Relaxed structures from a DFT study of Cl on Se's site in free-standing monolayer 2H-WSe2

They can include metastable forms and reference structures, such as a clean host or a free molecule. Learned potentials proposed many of the starting structures, and made any amorphous part.

A slab (ClSe71W36, charge +1), relaxed in HSE06:
108
Lattice="19.7233 0 0 -9.8616 17.0809 0 0 0 19" pbc="T T F"
Se 0 1.9 7.832
Se 3.287 1.911 7.832
Se 6.574 1.903 7.841
Se 9.862 1.901 7.842
Se 13.149 1.903 7.841
Se 16.437 1.911 7.832
Se -1.653 4.74 7.833
Se 1.654 4.74 7.832
Se 4.933 4.747 7.844
Se 8.219 4.748 7.842
Se 11.505 4.748 7.842
Se 14.791 4.747 7.844
Se -3.29 7.591 7.841
Se 0 7.587 7.841
Se 3.29 7.591 7.841
Se 6.576 7.592 7.842
Se 9.862 7.593 7.843
Se 13.147 7.592 7.842
Se -4.933 10.439 7.841
Se -1.644 10.438 7.839
Se 1.645 10.438 7.839
Se 4.933 10.439 7.841
Se 8.219 10.438 7.842
Se 11.504 10.438 7.842
Se -6.578 13.285 7.841
Se -3.29 13.287 7.839
Se 0 13.287 7.839
Se 3.29 13.287 7.839
Se 6.578 13.285 7.841
Se 9.862 13.284 7.843
Se -8.229 16.128 7.832
Se -4.936 16.137 7.841
Se -1.645 16.135 7.839
Se 1.645 16.135 7.839
Se 4.936 16.137 7.841
Se 8.229 16.128 7.832
W 3.27 0.011 9.497
W 6.572 0.005 9.501
W 9.862 0.002 9.501
W 13.152 0.005 9.501
W 16.453 0.011 9.497
W 4.928 2.847 9.506
W 14.796 2.847 9.506
W 1.65 2.852 9.487
W 8.217 2.85 9.504
W 11.507 2.85 9.504
W 18.073 2.852 9.487
W -3.285 5.693 9.506
W 0 5.676 9.497
W 3.286 5.693 9.506
W 6.576 5.696 9.506
W 9.862 5.695 9.505
W 13.148 5.696 9.506
W -4.932 8.54 9.504
W -1.645 8.538 9.501
W 1.646 8.538 9.501
W 4.932 8.54 9.504
W 8.218 8.542 9.505
W 11.505 8.542 9.505
W -6.577 11.389 9.504
W -3.288 11.388 9.501
W 0 11.386 9.5
W 3.288 11.388 9.501
W 6.577 11.389 9.504
W 9.862 11.387 9.505
W -8.219 14.238 9.505
W -4.935 14.236 9.501
W -1.646 14.237 9.5
W 1.646 14.237 9.5
W 4.936 14.236 9.501
W 8.219 14.238 9.505
W 9.862 17.075 9.487
Cl 0 1.899 11.034
Se 3.281 1.901 11.163
Se 6.575 1.899 11.166
Se 9.862 1.899 11.165
Se 13.148 1.899 11.166
Se 16.442 1.901 11.163
Se -1.642 4.74 11.163
Se 1.642 4.741 11.163
Se 4.933 4.747 11.168
Se 8.219 4.746 11.168
Se 11.505 4.746 11.168
Se 14.791 4.747 11.168
Se -3.287 7.593 11.166
Se 0 7.583 11.158
Se 3.288 7.593 11.166
Se 6.575 7.593 11.168
Se 9.862 7.593 11.168
Se 13.149 7.593 11.168
Se -4.931 10.44 11.164
Se -1.643 10.438 11.162
Se 1.643 10.438 11.162
Se 4.931 10.44 11.164
Se 8.218 10.439 11.168
Se 11.505 10.439 11.168
Se -6.574 13.286 11.166
Se -3.289 13.288 11.162
Se 0 13.286 11.161
Se 3.289 13.288 11.162
Se 6.574 13.286 11.166
Se 9.862 13.284 11.167
Se -8.223 16.137 11.163
Se -4.94 16.138 11.158
Se -1.645 16.134 11.162
Se 1.646 16.134 11.163
Se 4.94 16.138 11.158
Se 8.223 16.137 11.163

A slab (ClSe71W36, net moment 1 μB), relaxed in HSE06:
108
Lattice="19.7233 0 0 -9.8616 17.0809 0 0 0 19" pbc="T T F"
Se 8.216 4.741 7.85
Se 11.506 4.741 7.85
Se -3.286 7.586 7.844
Se 0 7.582 7.848
Se 3.285 7.586 7.844
Se 6.572 7.584 7.843
Se 9.861 7.584 7.841
Se 13.151 7.584 7.843
Se -4.926 10.431 7.835
Se -1.642 10.434 7.84
Se 1.641 10.434 7.84
Se 4.926 10.431 7.835
Se 8.214 10.428 7.828
Se 11.508 10.428 7.828
Se -6.561 13.27 7.818
Se -3.283 13.284 7.835
Se 0 13.285 7.841
Se 3.282 13.284 7.835
Se 6.561 13.27 7.818
Se 9.861 13.274 7.814
Se -8.176 16.102 7.768
Se -4.927 16.139 7.839
Se -1.643 16.135 7.845
Se 1.642 16.135 7.845
Se 4.926 16.139 7.839
Se 8.175 16.102 7.768
Se 0 1.893 7.862
Se 3.271 1.921 7.856
Se 6.568 1.902 7.853
Se 9.861 1.899 7.852
Se 13.155 1.902 7.853
Se 16.452 1.921 7.855
Se -1.647 4.729 7.859
Se 1.646 4.729 7.859
Se 4.928 4.741 7.854
Se 14.795 4.741 7.854
W 9.861 16.993 9.37
W 3.275 0.007 9.489
W 6.573 -0.001 9.507
W 13.149 -0.001 9.507
W 16.448 0.007 9.489
W 4.923 2.848 9.52
W 8.216 2.846 9.513
W 11.507 2.846 9.513
W 14.8 2.848 9.52
W -1.634 2.853 9.533
W 1.634 2.854 9.533
W -3.289 5.696 9.515
W 0 5.686 9.517
W 3.288 5.696 9.515
W 6.574 5.692 9.511
W 9.861 5.691 9.509
W 13.149 5.692 9.511
W -4.931 8.538 9.502
W -1.644 8.538 9.505
W 1.644 8.538 9.505
W 4.93 8.538 9.502
W 8.217 8.538 9.499
W 11.506 8.538 9.499
W -6.574 11.383 9.49
W -3.287 11.386 9.498
W 0 11.385 9.501
W 3.286 11.386 9.498
W 6.573 11.383 9.49
W 9.861 11.38 9.482
W -8.207 14.23 9.465
W -4.933 14.229 9.49
W -1.645 14.234 9.502
W 1.644 14.234 9.502
W 4.933 14.229 9.49
W 8.207 14.23 9.465
W 0 17.079 9.51
Se -6.584 13.287 11.146
Se 6.583 13.287 11.146
Se 9.861 13.29 11.124
Se -8.251 16.141 11.12
Se 8.25 16.141 11.12
Se 3.28 1.884 11.175
Se 6.572 1.893 11.174
Se 9.861 1.895 11.172
Se 13.15 1.893 11.174
Se 16.443 1.884 11.175
Cl 0 2.098 11.232
Se 4.932 4.747 11.178
Se 8.218 4.745 11.173
Se 11.504 4.745 11.173
Se 14.791 4.747 11.178
Se -1.652 4.761 11.181
Se 1.651 4.761 11.181
Se -3.29 7.599 11.169
Se 0 7.594 11.169
Se 3.289 7.599 11.169
Se 6.576 7.595 11.166
Se 9.861 7.595 11.163
Se 13.147 7.595 11.166
Se -4.934 10.441 11.158
Se -1.645 10.44 11.163
Se 1.644 10.44 11.163
Se 4.934 10.441 11.158
Se 8.221 10.442 11.152
Se 11.502 10.442 11.152
Se -3.293 13.285 11.158
Se 0 13.284 11.162
Se 3.293 13.285 11.158
Se -4.946 16.128 11.152
Se -1.647 16.127 11.169
Se 1.646 16.127 11.169
Se 4.945 16.128 11.152

A slab (ClSe71W36, net moment 1 μB), relaxed in HSE06:
108
Lattice="19.7233 0 0 -9.8616 17.0809 0 0 0 19" pbc="T T F"
Se 6.569 1.899 7.846
Se 9.853 1.897 7.836
Se 13.129 1.894 7.818
Se 16.389 1.876 7.768
Se 8.211 4.746 7.843
Se 11.494 4.747 7.828
Se -1.648 4.797 7.767
Se 14.783 4.751 7.813
Se -3.293 7.611 7.818
Se 0.008 7.592 7.839
Se 9.855 7.595 7.842
Se 13.141 7.6 7.828
Se -4.934 10.446 7.836
Se -1.642 10.443 7.836
Se 1.647 10.438 7.846
Se 11.5 10.444 7.843
Se -6.578 13.289 7.845
Se -3.29 13.289 7.841
Se 0 13.285 7.842
Se 3.289 13.283 7.846
Se -4.939 16.136 7.849
Se -1.648 16.132 7.841
Se 1.64 16.128 7.836
Se 4.935 16.125 7.839
Se -0.004 1.9 7.863
Se 3.275 1.908 7.861
Se 1.656 4.719 7.856
Se 4.927 4.744 7.855
Se 3.288 7.584 7.854
Se 6.571 7.592 7.851
Se 4.932 10.438 7.853
Se 8.216 10.441 7.851
Se 6.581 13.288 7.854
Se 9.86 13.289 7.855
Se -8.232 16.137 7.861
Se 8.247 16.134 7.856
W 18.003 2.892 9.37
W 0.011 0.005 9.533
W 3.281 0.003 9.518
W 6.573 0.001 9.506
W 9.861 0 9.499
W 13.146 0.004 9.491
W 16.448 0.006 9.49
W 1.644 2.835 9.533
W 4.934 2.846 9.516
W 8.216 2.847 9.503
W 11.502 2.848 9.49
W 14.784 2.84 9.464
W -3.285 5.705 9.464
W 0 5.68 9.489
W 3.285 5.687 9.52
W 6.573 5.694 9.512
W 9.859 5.694 9.5
W 13.143 5.697 9.482
W -4.934 8.543 9.49
W -1.649 8.541 9.49
W 1.643 8.54 9.508
W 4.93 8.539 9.514
W 8.216 8.541 9.51
W 11.504 8.542 9.499
W -6.576 11.388 9.503
W -3.288 11.388 9.499
W 0 11.387 9.503
W 3.286 11.388 9.511
W 6.576 11.389 9.514
W 9.861 11.388 9.512
W -8.216 14.232 9.516
W -4.932 14.235 9.506
W -1.645 14.235 9.502
W 1.644 14.235 9.503
W 4.93 14.235 9.508
W 8.223 14.24 9.52
Se 13.156 1.905 11.147
Se 16.461 1.922 11.119
Se -1.652 4.713 11.12
Se 14.798 4.742 11.124
Se -3.29 7.582 11.146
Cl 0.173 1.798 11.233
Se 3.305 1.896 11.182
Se 6.583 1.896 11.171
Se 9.866 1.899 11.159
Se 1.628 4.746 11.175
Se 4.934 4.744 11.179
Se 8.223 4.744 11.167
Se 11.511 4.745 11.153
Se -0.01 7.58 11.153
Se 3.282 7.592 11.174
Se 6.575 7.591 11.174
Se 9.865 7.59 11.164
Se 13.151 7.587 11.153
Se -4.929 10.434 11.159
Se -1.646 10.433 11.159
Se 1.639 10.438 11.17
Se 4.929 10.439 11.174
Se 8.219 10.438 11.174
Se 11.508 10.435 11.167
Se -6.568 13.279 11.17
Se -3.286 13.283 11.164
Se -0.001 13.286 11.164
Se 3.285 13.29 11.17
Se 6.571 13.289 11.175
Se 9.864 13.282 11.179
Se -8.208 16.117 11.182
Se -4.928 16.131 11.171
Se -1.641 16.132 11.164
Se 1.647 16.137 11.159
Se 4.935 16.147 11.153
Se 8.21 16.145 11.175

A slab (ClSe71W36, charge -1, net moment 2 μB), relaxed in HSE06:
108
Lattice="19.7233 0 0 -9.8616 17.0809 0 0 0 19" pbc="T T F"
Se -4.924 10.434 7.847
Se 4.924 10.434 7.848
Se 8.215 10.432 7.838
Se 11.509 10.432 7.838
Se -6.558 13.273 7.832
Se -3.279 13.285 7.847
Se 3.28 13.285 7.847
Se 6.558 13.273 7.832
Se 9.862 13.28 7.83
Se -8.163 16.101 7.769
Se 8.164 16.101 7.769
Se 0 1.877 7.901
Se 3.278 1.918 7.86
Se 6.57 1.904 7.865
Se 9.862 1.899 7.863
Se 13.154 1.904 7.865
Se 16.445 1.918 7.859
Se -1.647 4.743 7.86
Se 1.648 4.743 7.861
Se 4.929 4.744 7.863
Se 8.217 4.744 7.86
Se 11.506 4.744 7.86
Se 14.794 4.744 7.862
Se -3.284 7.589 7.86
Se 0 7.585 7.865
Se 3.285 7.589 7.86
Se 6.572 7.587 7.855
Se 9.862 7.587 7.853
Se 13.151 7.587 7.855
Se -1.641 10.439 7.852
Se 1.641 10.439 7.852
Se 0 13.286 7.855
Se -4.924 16.14 7.852
Se -1.641 16.135 7.856
Se 1.641 16.135 7.856
Se 4.924 16.139 7.851
W 9.862 16.931 9.391
W 3.275 0.001 9.5
W 6.579 -0.001 9.517
W 9.862 -0.001 9.52
W 13.145 -0.001 9.517
W 16.448 0.001 9.499
W 8.219 2.85 9.522
W 11.504 2.85 9.522
W 1.667 2.878 9.529
W 4.924 2.851 9.527
W 14.799 2.851 9.527
W 18.057 2.879 9.529
W -3.287 5.694 9.524
W 0 5.684 9.527
W 3.287 5.694 9.525
W 6.575 5.693 9.521
W 9.862 5.693 9.518
W 13.149 5.694 9.52
W -4.931 8.543 9.513
W -1.641 8.548 9.517
W 1.641 8.549 9.517
W 4.931 8.543 9.513
W 8.217 8.544 9.509
W 11.506 8.544 9.509
W -6.573 11.382 9.501
W -3.284 11.389 9.51
W 0 11.386 9.514
W 3.284 11.389 9.51
W 6.573 11.382 9.501
W 9.862 11.38 9.492
W -8.2 14.244 9.476
W -4.926 14.232 9.501
W -1.644 14.237 9.514
W 1.644 14.237 9.514
W 4.926 14.232 9.501
W 8.2 14.243 9.476
Se 9.862 13.296 11.128
Se -8.235 16.135 11.146
Se 8.236 16.135 11.146
Se 3.282 1.887 11.182
Se 6.573 1.896 11.18
Se 9.862 1.897 11.181
Se 13.151 1.896 11.18
Se 16.442 1.887 11.181
Cl 0 2.067 11.231
Se 4.933 4.748 11.186
Se 8.219 4.747 11.181
Se 11.505 4.747 11.181
Se 14.791 4.748 11.185
Se -1.654 4.763 11.195
Se 1.654 4.763 11.195
Se -3.289 7.6 11.176
Se 0 7.593 11.176
Se 3.289 7.6 11.176
Se 6.576 7.597 11.174
Se 9.862 7.597 11.171
Se 13.147 7.597 11.173
Se -4.933 10.443 11.168
Se -1.645 10.444 11.176
Se 1.645 10.444 11.177
Se 4.933 10.444 11.169
Se 8.221 10.446 11.162
Se 11.502 10.446 11.162
Se -6.58 13.288 11.154
Se -3.291 13.287 11.17
Se 0 13.286 11.173
Se 3.291 13.287 11.17
Se 6.58 13.288 11.154
Se -4.942 16.131 11.16
Se -1.644 16.13 11.179
Se 1.645 16.13 11.179
Se 4.942 16.131 11.16

A slab (ClSe71W36, charge -2, net moment 1 μB), relaxed in HSE06:
108
Lattice="19.7233 0 0 -9.8616 17.0809 0 0 0 19" pbc="T T F"
Se 0 1.859 7.486
Se 9.862 13.274 7.645
Se -8.185 16.109 7.593
Se 8.186 16.109 7.594
Se 6.567 1.901 7.691
Se 9.862 1.898 7.702
Se 13.156 1.901 7.691
Se 8.222 4.739 7.705
Se 11.502 4.739 7.705
Se 4.946 4.75 7.702
Se 14.778 4.75 7.702
Se 0 7.546 7.709
Se -3.276 7.579 7.693
Se 3.277 7.579 7.693
Se 6.572 7.589 7.7
Se 9.862 7.587 7.694
Se 13.151 7.589 7.699
Se -4.923 10.429 7.687
Se -1.639 10.422 7.699
Se 1.639 10.422 7.699
Se 4.923 10.429 7.687
Se 8.213 10.433 7.677
Se 11.51 10.433 7.676
Se -6.56 13.278 7.661
Se -3.282 13.285 7.683
Se 0 13.282 7.69
Se 3.282 13.285 7.683
Se 6.56 13.278 7.661
Se -1.645 16.137 7.697
Se 1.646 16.137 7.697
Se -4.933 16.153 7.674
Se 4.934 16.153 7.674
Se 3.208 1.975 7.766
Se 16.516 1.976 7.766
Se -1.652 4.662 7.779
Se 1.652 4.661 7.78
W 0.002 0.009 9.161
W 16.463 -0.001 9.318
W 8.22 8.546 9.349
W 11.503 8.546 9.349
W -6.572 11.392 9.335
W -3.287 11.388 9.347
W 3.288 11.388 9.347
W 6.573 11.392 9.335
W 9.862 11.391 9.325
W -8.22 14.236 9.296
W -4.933 14.244 9.33
W -1.643 14.232 9.349
W 1.644 14.232 9.349
W 4.934 14.244 9.331
W 8.22 14.236 9.296
W -6.601 17.079 9.318
W 6.564 0.005 9.352
W 9.862 0 9.358
W 13.16 0.005 9.352
W -1.374 2.728 9.415
W 1.375 2.726 9.415
W 8.213 2.835 9.364
W 11.51 2.835 9.364
W 4.968 2.876 9.37
W 14.755 2.877 9.37
W 0 5.676 9.393
W 3.341 5.709 9.373
W 6.582 5.694 9.364
W 9.862 5.694 9.361
W 13.141 5.694 9.364
W 16.383 5.71 9.372
W -4.918 8.539 9.355
W -1.638 8.524 9.364
W 1.639 8.524 9.364
W 4.919 8.539 9.355
W 0 11.386 9.353
Se -8.282 16.176 10.932
Se 8.283 16.177 10.932
Se 3.23 1.911 10.981
Se 6.571 1.886 11.036
Se 9.862 1.892 11.022
Se 13.152 1.887 11.035
Se 16.494 1.912 10.981
Se -1.671 4.721 11.025
Se 1.671 4.72 11.024
Se 8.224 4.741 11.023
Se 11.499 4.741 11.023
Se 4.952 4.752 11.038
Se 14.771 4.752 11.038
Se -3.286 7.596 11.035
Se 0 7.573 11.038
Se 3.286 7.596 11.036
Se 6.578 7.603 11.014
Se 9.862 7.601 11.013
Se 13.145 7.603 11.014
Se -4.935 10.446 11.004
Se -1.645 10.437 11.01
Se 1.645 10.437 11.011
Se 4.936 10.446 11.005
Se 8.222 10.455 10.996
Se 11.502 10.455 10.996
Se -6.59 13.307 10.981
Se -3.299 13.292 11.001
Se 0 13.286 11.011
Se 3.299 13.293 11.001
Se 6.591 13.307 10.981
Se 9.862 13.304 10.965
Se -4.966 16.143 10.993
Se -1.653 16.129 11.01
Se 1.653 16.129 11.01
Se 4.967 16.143 10.993
Cl -0.001 2.156 11.514

A slab (ClSe71W36, charge -1), relaxed in HSE06:
108
Lattice="19.7233 0 0 -9.8616 17.0809 0 0 0 19" pbc="T T F"
Se 0 1.911 7.552
Se -8.218 16.117 7.631
Se 8.219 16.117 7.631
Se 3.227 1.94 7.743
Se 6.554 1.905 7.718
Se 9.862 1.901 7.714
Se 13.17 1.905 7.718
Se 16.496 1.94 7.743
Se 4.933 4.743 7.713
Se 8.216 4.74 7.719
Se 11.507 4.74 7.719
Se 14.791 4.743 7.712
Se -3.28 7.58 7.708
Se 0 7.565 7.712
Se 3.28 7.58 7.708
Se 6.571 7.584 7.713
Se 9.862 7.583 7.709
Se 13.152 7.584 7.713
Se -4.928 10.431 7.7
Se -1.641 10.428 7.707
Se 1.642 10.428 7.707
Se 4.928 10.431 7.7
Se 8.215 10.428 7.695
Se 11.509 10.428 7.695
Se -6.57 13.278 7.678
Se -3.286 13.285 7.695
Se 0 13.285 7.699
Se 3.286 13.285 7.695
Se 6.57 13.278 7.678
Se 9.862 13.268 7.67
Se -4.937 16.143 7.686
Se -1.647 16.138 7.706
Se 1.647 16.138 7.706
Se 4.938 16.143 7.686
Se -1.638 4.67 7.784
Se 1.639 4.67 7.785
W 0 0.067 9.204
W 9.862 11.384 9.346
W -4.938 14.24 9.345
W 4.939 14.239 9.345
W 8.226 14.232 9.321
W 11.498 14.233 9.321
W -6.604 17.071 9.333
W 6.605 17.071 9.333
W 9.862 0.001 9.369
W -1.472 2.726 9.423
W 1.472 2.726 9.423
W 8.212 2.841 9.377
W 11.511 2.841 9.377
W 4.926 2.871 9.387
W 14.797 2.871 9.387
W 0 5.695 9.398
W 3.318 5.699 9.382
W 6.571 5.689 9.379
W 9.862 5.691 9.376
W 13.152 5.689 9.379
W 16.405 5.699 9.382
W -4.923 8.541 9.369
W -1.637 8.53 9.372
W 1.637 8.53 9.372
W 4.924 8.541 9.369
W 8.219 8.539 9.366
W 11.505 8.539 9.366
W -6.575 11.39 9.353
W -3.289 11.387 9.359
W 0 11.388 9.362
W 3.29 11.387 9.359
W 6.575 11.39 9.353
W -1.645 14.234 9.359
W 1.645 14.234 9.359
W -3.302 17.079 9.364
W 3.302 17.079 9.364
Se 3.244 1.875 11.023
Se 6.56 1.889 11.035
Se 9.862 1.893 11.034
Se 13.163 1.889 11.035
Se 16.479 1.875 11.023
Se -1.653 4.725 11.025
Se 1.653 4.725 11.025
Se 8.218 4.741 11.037
Se 11.505 4.741 11.037
Se -3.285 7.596 11.04
Se 0 7.591 11.049
Se 3.285 7.596 11.04
Se 6.574 7.597 11.03
Se 9.862 7.595 11.031
Se 13.149 7.597 11.03
Se -4.935 10.446 11.021
Se -1.645 10.441 11.022
Se 1.645 10.441 11.022
Se 4.935 10.446 11.021
Se 8.22 10.447 11.016
Se 11.504 10.447 11.016
Se -6.591 13.303 11.003
Se -3.298 13.291 11.013
Se 0 13.287 11.021
Se 3.299 13.291 11.013
Se 6.591 13.303 11.003
Se 9.862 13.295 10.99
Se -4.966 16.135 11.007
Se -1.652 16.129 11.022
Se 1.653 16.129 11.022
Se 4.966 16.135 11.007
Se -8.288 16.18 10.958
Se 8.288 16.18 10.958
Se 4.935 4.748 11.055
Se 14.789 4.748 11.055
Cl -0.001 2.217 11.448

A slab (ClSe71W36, charge +1), relaxed in rev-vdW-DF2:
108
Lattice="19.8263 0 0 -9.9132 17.1701 0 0 0 19" pbc="T T F"
Se 0 1.908 7.809
Se 3.305 1.92 7.813
Se 6.608 1.912 7.823
Se 9.913 1.91 7.824
Se 13.218 1.912 7.824
Se 16.521 1.919 7.814
Se -1.662 4.765 7.813
Se 1.662 4.766 7.813
Se 4.959 4.772 7.825
Se 8.262 4.772 7.825
Se 11.564 4.771 7.825
Se 14.867 4.771 7.826
Se -3.308 7.629 7.824
Se 0 7.626 7.823
Se 3.308 7.629 7.824
Se 6.611 7.631 7.825
Se 9.913 7.631 7.826
Se 13.215 7.631 7.825
Se -4.959 10.492 7.825
Se -1.653 10.491 7.823
Se 1.654 10.491 7.823
Se 4.959 10.492 7.825
Se 8.262 10.491 7.825
Se 11.564 10.491 7.825
Se -6.613 13.353 7.824
Se -3.307 13.355 7.823
Se 0 13.354 7.823
Se 3.307 13.355 7.823
Se 6.613 13.352 7.824
Se 9.913 13.351 7.826
Se -8.27 16.21 7.813
Se -4.962 16.219 7.823
Se -1.654 16.218 7.822
Se 1.653 16.218 7.823
Se 4.962 16.218 7.823
Se 8.27 16.21 7.813
W 3.287 0.011 9.497
W 6.605 0.004 9.503
W 9.913 0.002 9.504
W 13.221 0.004 9.504
W 16.539 0.01 9.497
W 1.658 2.867 9.486
W 4.954 2.864 9.508
W 8.26 2.865 9.506
W 11.566 2.864 9.506
W 14.872 2.862 9.508
W 18.168 2.866 9.486
W -3.304 5.721 9.508
W 0 5.704 9.497
W 3.304 5.721 9.508
W 6.61 5.724 9.508
W 9.913 5.724 9.508
W 13.216 5.724 9.509
W -1.654 8.58 9.504
W 1.654 8.58 9.504
W 4.959 8.583 9.507
W 8.262 8.585 9.509
W 11.565 8.585 9.508
W 14.868 8.583 9.507
W -3.306 11.446 9.505
W 0 11.444 9.504
W 3.306 11.446 9.505
W 6.612 11.446 9.507
W 9.913 11.445 9.509
W 13.215 11.446 9.507
W -8.263 14.311 9.508
W -4.962 14.31 9.504
W -1.654 14.31 9.503
W 1.654 14.309 9.504
W 4.962 14.309 9.504
W 8.264 14.31 9.508
W 9.913 17.163 9.486
Cl -0.001 1.908 11.05
Se 3.297 1.911 11.183
Se 6.608 1.909 11.188
Se 9.913 1.908 11.187
Se 13.217 1.908 11.188
Se 16.53 1.91 11.183
Se -1.651 4.762 11.184
Se 1.65 4.762 11.184
Se 4.959 4.771 11.19
Se 8.262 4.77 11.191
Se 11.565 4.77 11.191
Se 14.868 4.771 11.19
Se -3.305 7.631 11.189
Se 0 7.619 11.18
Se 3.305 7.631 11.189
Se 6.61 7.631 11.191
Se 9.913 7.631 11.191
Se 13.217 7.632 11.191
Se -4.957 10.493 11.187
Se -1.652 10.49 11.185
Se 1.652 10.49 11.186
Se 4.957 10.493 11.188
Se 8.261 10.492 11.191
Se 11.566 10.492 11.191
Se -6.609 13.354 11.188
Se -3.307 13.356 11.185
Se 0 13.355 11.184
Se 3.306 13.356 11.186
Se 6.609 13.354 11.188
Se 9.914 13.352 11.191
Se -8.267 16.222 11.183
Se -4.967 16.223 11.18
Se -1.655 16.218 11.185
Se 1.654 16.217 11.185
Se 4.967 16.222 11.18
Se 8.267 16.222 11.184
